Relaxed crystal structures

GeRuO3 (P-3m1), relaxed in r2SCAN:
{"group": "P-3m1", "cell": {"a": 2.846, "c": 16.607}, "sites": [["Ge", "2d", "1/3", "2/3", 0.1431], ["Ru", "2d", "1/3", "2/3", 0.4354], ["O", "2c", 0, 0, 0.201], ["O", "2d", "1/3", "2/3", 0.6319], ["O", "2d", "1/3", "2/3", 0.9148]]}

GeRuO3 (R-3), relaxed in r2SCAN:
{"group": "R-3", "cell": {"a": 5.002, "c": 14.225}, "sites": [["Ru", "6c", 0, 0, 0.3485], ["Ge", "6c", 0, 0, 0.1509], ["O", "18f", 0.3113, 0.0182, 0.241]]}

GeRuO3 (Cmc21), relaxed in r2SCAN:
{"group": "Cmc2_1", "cell": {"a": 2.855, "b": 48.031, "c": 4.401}, "sites": [["Ru", "4a", 0, 0.5136, 0.53], ["Ru", "4a", 0, 0.0317, 0.0442], ["Ru", "4a", 0, 0.5853, 0.5], ["Ge", "4a", 0, 0.1345, 0.0099], ["Ge", "4a", 0, 0.6807, 0.5072], ["Ge", "4a", 0, 0.2269, 0.0081], ["O", "4a", 0, 0.5509, 0.7439], ["O", "4a", 0, 0.0679, 0.2537], ["O", "4a", 0, 0.1037, 0.7325], ["O", "4a", 0, 0.6179, 0.213], ["O", "4a", 0, 0.6515, 0.8041], ["O", "4a", 0, 0.1635, 0.3068], ["O", "4a", 0, 0.1982, 0.7068], ["O", "4a", 0, 0.7094, 0.2062], ["O", "4a", 0, 0.7445, 0.8102]]}

GeRuO3 (Cmc21), relaxed in r2SCAN:
{"group": "Cmc2_1", "cell": {"a": 2.868, "b": 112.066, "c": 4.383}, "sites": [["Ru", "4a", 0, 0.0071, 0.5447], ["Ru", "4a", 0, 0.5138, 0.0402], ["Ru", "4a", 0, 0.5264, 0.53], ["Ru", "4a", 0, 0.0342, 0.0342], ["Ru", "4a", 0, 0.5573, 0.4985], ["Ru", "4a", 0, 0.0789, -0.0029], ["Ru", "4a", 0, 0.6004, 0.499], ["Ge", "4a", 0, 0.1215, 0.0064], ["Ge", "4a", 0, 0.6413, 0.5049], ["Ge", "4a", 0, 0.1611, 0.0054], ["Ge", "4a", 0, 0.6808, 0.5052], ["Ge", "4a", 0, 0.2006, 0.0053], ["Ge", "4a", 0, 0.7204, 0.5052], ["Ge", "4a", 0, 0.2401, 0.0052], ["O", "4a", 0, 0.5423, 0.7463], ["O", "4a", 0, 0.0497, 0.2527], ["O", "4a", 0, 0.065, 0.7328], ["O", "4a", 0, 0.5712, 0.2325], ["O", "4a", 0, 0.587, 0.771], ["O", "4a", 0, 0.0926, 0.2702], ["O", "4a", 0, 0.1087, 0.7229], ["O", "4a", 0, 0.6142, 0.2054], ["O", "4a", 0, 0.6289, 0.8036], ["O", "4a", 0, 0.1338, 0.3059], ["O", "4a", 0, 0.1488, 0.703], ["O", "4a", 0, 0.6535, 0.2026], ["O", "4a", 0, 0.6686, 0.8083], ["O", "4a", 0, 0.1733, 0.3084], ["O", "4a", 0, 0.1884, 0.7019], ["O", "4a", 0, 0.693, 0.2018], ["O", "4a", 0, 0.7082, 0.8088], ["O", "4a", 0, 0.2128, 0.3088], ["O", "4a", 0, 0.2279, 0.7017], ["O", "4a", 0, 0.7325, 0.2016], ["O", "4a", 0, 0.7477, 0.8088]]}

GeRuO3 (P21/c), relaxed in r2SCAN:
{"group": "P2_1/c", "cell": {"a": 34.278, "b": 4.419, "c": 5.352, "beta": 87.66}, "sites": [["Ru", "4e", 0.0218, 0.2598, 1.0079], ["Ru", "4e", 0.0432, 0.78, 0.2308], ["Ru", "4e", 0.1046, 0.5127, 0.2776], ["Ru", "4e", 0.1821, 0.4961, 0.9231], ["Ge", "4e", 0.2555, 0.497, 0.5982], ["Ge", "4e", 0.3253, 0.5005, 0.2828], ["Ge", "4e", 0.3952, 0.4998, 0.9696], ["Ge", "4e", 0.4651, 0.5, 0.6565], ["O", "4e", 0.0795, 0.1697, 0.0864], ["O", "4e", 0.1293, 0.8124, 0.4718], ["O", "4e", 0.1594, 0.1982, 0.7224], ["O", "4e", 0.2064, 0.8105, 0.123], ["O", "4e", 0.2341, 0.2008, 0.3825], ["O", "4e", 0.2767, 0.8038, 0.8096], ["O", "4e", 0.304, 0.1962, 0.0702], ["O", "4e", 0.3468, 0.8044, 0.4951], ["O", "4e", 0.3737, 0.1951, 0.7574], ["O", "4e", 0.4167, 0.8047, 0.182], ["O", "4e", 0.4436, 0.1954, 0.4442], ["O", "4e", 0.4866, 0.8046, 0.8689]]}

GeRuO3 (Pmn21), relaxed in r2SCAN:
{"group": "Pmn2_1", "cell": {"a": 2.868, "b": 39.279, "c": 4.528}, "sites": [["Ru", "2a", 0, 0.0005, 0.26], ["Ru", "2a", 0, 0.0578, 0.556], ["Ru", "2a", 0, 0.949, 0.5958], ["Ru", "2a", 0, 0.8674, 0.0689], ["Ru", "2a", 0, 0.1918, 0.0734], ["Ge", "2a", 0, 0.7491, 0.0668], ["Ge", "2a", 0, 0.3062, 0.0678], ["Ge", "2a", 0, 0.6384, 0.0676], ["Ge", "2a", 0, 0.417, 0.0677], ["Ge", "2a", 0, 0.5277, 0.0677], ["O", "2a", 0, 0.9142, 0.2899], ["O", "2a", 0, 0.1058, 0.3603], ["O", "2a", 0, 0.1547, 0.7984], ["O", "2a", 0, 0.8311, 0.7927], ["O", "2a", 0, 0.784, 0.3607], ["O", "2a", 0, 0.2291, 0.3796], ["O", "2a", 0, 0.2728, 0.7579], ["O", "2a", 0, 0.7159, 0.7552], ["O", "2a", 0, 0.6716, 0.381], ["O", "2a", 0, 0.3394, 0.3814], ["O", "2a", 0, 0.3839, 0.7538], ["O", "2a", 0, 0.6053, 0.7537], ["O", "2a", 0, 0.5608, 0.3817], ["O", "2a", 0, 0.45, 0.3817], ["O", "2a", 0, 0.4946, 0.7536]]}

Pt3Ge7Ru4O21 (Cmc21), no spin, relaxed in r2SCAN:
{"group": "Cmc2_1", "cell": {"a": 2.922, "b": 112, "c": 4.346}, "sites": [["Ru", "4a", 0, 0.0071, 0.5584], ["Ru", "4a", 0, 0.5137, 0.0545], ["Ru", "4a", 0, 0.5263, 0.5447], ["Ru", "4a", 0, 0.034, 0.052], ["Pt", "4a", 0, 0.5572, 0.5071], ["Ge", "4a", 0, 0.0782, 0.0122], ["Pt", "4a", 0, 0.599, 0.5158], ["Ge", "4a", 0, 0.1198, 0.0203], ["Pt", "4a", 0, 0.6406, 0.5239], ["Ge", "4a", 0, 0.1615, 0.0303], ["Ge", "4a", 0, 0.6812, 0.5286], ["Ge", "4a", 0, 0.2008, 0.0296], ["Ge", "4a", 0, 0.7205, 0.5293], ["Ge", "4a", 0, 0.2402, 0.0294], ["O", "4a", 0, 0.5422, 0.76], ["O", "4a", 0, 0.0499, 0.2629], ["O", "4a", 0, 0.0647, 0.748], ["O", "4a", 0, 0.5715, 0.2267], ["O", "4a", 0, 0.5849, 0.8001], ["O", "4a", 0, 0.0916, 0.2773], ["O", "4a", 0, 0.1065, 0.7533], ["O", "4a", 0, 0.613, 0.2312], ["O", "4a", 0, 0.6267, 0.8112], ["O", "4a", 0, 0.133, 0.2895], ["O", "4a", 0, 0.1484, 0.755], ["O", "4a", 0, 0.6544, 0.2335], ["O", "4a", 0, 0.6688, 0.8273], ["O", "4a", 0, 0.1738, 0.3285], ["O", "4a", 0, 0.1886, 0.7288], ["O", "4a", 0, 0.6934, 0.228], ["O", "4a", 0, 0.7083, 0.8315], ["O", "4a", 0, 0.213, 0.3318], ["O", "4a", 0, 0.228, 0.7267], ["O", "4a", 0, 0.7326, 0.2266], ["O", "4a", 0, 0.7477, 0.8322]]}

GeRuO3 (Cm), relaxed in r2SCAN:
{"group": "Cm", "cell": {"a": 112.154, "b": 2.868, "c": 4.381, "beta": 89.98}, "sites": [["Ru", "2a", 0.0071, 0, 0.5447], ["Ru", "2a", 0.5137, 0, 0.0409], ["Ru", "2a", 0.5264, 0, 0.5304], ["Ru", "2a", 0.0342, 0, 0.0351], ["Ru", "2a", 0.9928, 0, 0.0461], ["Ru", "2a", 0.4861, 0, 0.54], ["Ru", "2a", 0.4736, 0, 0.0299], ["Ru", "2a", 0.9659, 0, 0.5335], ["Ru", "2a", 0.5572, 0, 0.4986], ["Ru", "2a", 0.0788, 0, -0.0025], ["Ru", "2a", 0.6005, 0, 0.4973], ["Ru", "2a", 0.1221, 0, -0.0029], ["Ru", "2a", 0.6438, 0, 0.4973], ["Ru", "2a", 0.1654, 0, -0.0048], ["Ge", "2a", 0.6864, 0, 0.4884], ["Ge", "2a", 0.2062, 0, -0.0107], ["Ge", "2a", 0.7259, 0, 0.4892], ["Ge", "2a", 0.2457, 0, -0.0112], ["Ge", "2a", 0.7654, 0, 0.489], ["Ge", "2a", 0.2852, 0, -0.0115], ["Ge", "2a", 0.8049, 0, 0.4887], ["Ge", "2a", 0.3247, 0, -0.0118], ["Ge", "2a", 0.8444, 0, 0.4885], ["Ge", "2a", 0.3642, 0, -0.0122], ["Ge", "2a", 0.8839, 0, 0.4884], ["Ge", "2a", 0.4037, 0, -0.0128], ["Ge", "2a", 0.9235, 0, 0.489], ["Ge", "2a", 0.4433, 0, -0.0164], ["O", "2a", 0.5423, 0, 0.7459], ["O", "2a", 0.0497, 0, 0.2527], ["O", "2a", 0.0649, 0, 0.7336], ["O", "2a", 0.5711, 0, 0.2334], ["O", "2a", 0.5867, 0, 0.768], ["O", "2a", 0.0926, 0, 0.2668], ["O", "2a", 0.1084, 0, 0.7268], ["O", "2a", 0.6142, 0, 0.2267], ["O", "2a", 0.6302, 0, 0.7691], ["O", "2a", 0.1358, 0, 0.2691], ["O", "2a", 0.152, 0, 0.7228], ["O", "2a", 0.6574, 0, 0.2226], ["O", "2a", 0.6736, 0, 0.7718], ["O", "2a", 0.1791, 0, 0.2891], ["O", "2a", 0.1939, 0, 0.6906], ["O", "2a", 0.6988, 0, 0.189], ["O", "2a", 0.7138, 0, 0.7916], ["O", "2a", 0.2185, 0, 0.2913], ["O", "2a", 0.2335, 0, 0.6858], ["O", "2a", 0.7382, 0, 0.1863], ["O", "2a", 0.7533, 0, 0.7924], ["O", "2a", 0.2579, 0, 0.2918], ["O", "2a", 0.2731, 0, 0.6851], ["O", "2a", 0.7777, 0, 0.1857], ["O", "2a", 0.7928, 0, 0.7923], ["O", "2a", 0.2974, 0, 0.2917], ["O", "2a", 0.3126, 0, 0.6848], ["O", "2a", 0.8172, 0, 0.1854], ["O", "2a", 0.8323, 0, 0.792], ["O", "2a", 0.3369, 0, 0.2913], ["O", "2a", 0.3521, 0, 0.6847], ["O", "2a", 0.8567, 0, 0.1854], ["O", "2a", 0.8718, 0, 0.7913], ["O", "2a", 0.3765, 0, 0.2904], ["O", "2a", 0.3915, 0, 0.6856], ["O", "2a", 0.8963, 0, 0.1868], ["O", "2a", 0.9112, 0, 0.7883], ["O", "2a", 0.4162, 0, 0.2867], ["O", "2a", 0.4308, 0, 0.693], ["O", "2a", 0.9363, 0, 0.1977], ["O", "2a", 0.9503, 0, 0.7746], ["O", "2a", 0.4576, 0, 0.2419]]}

GeRuO3 (C2/c), relaxed in r2SCAN:
{"group": "C2/c", "cell": {"a": 9.572, "b": 9.05, "c": 5.311, "beta": 100.25}, "sites": [["Ru", "4e", 0, 0.9126, 0.25], ["Ru", "4e", 0, 0.275, 0.25], ["Ge", "8f", 0.305, 0.0955, 0.2049], ["O", "8f", 0.1153, 0.0977, 0.1301], ["O", "8f", 0.3819, 0.2473, 0.3771], ["O", "8f", 0.3584, 0.067, 0.8968]]}

RuSiO3 (C2/c), no spin, relaxed in r2SCAN:
{"group": "C2/c", "cell": {"a": 9.391, "b": 8.971, "c": 5.066, "beta": 100.08}, "sites": [["Ru", "4e", 0, 0.9093, 0.25], ["Ru", "4e", 0, 0.2815, 0.25], ["Si", "8f", 0.3006, 0.0904, 0.206], ["O", "8f", 0.1237, 0.1005, 0.145], ["O", "8f", 0.3785, 0.2323, 0.3549], ["O", "8f", 0.349, 0.0551, 0.9089]]}
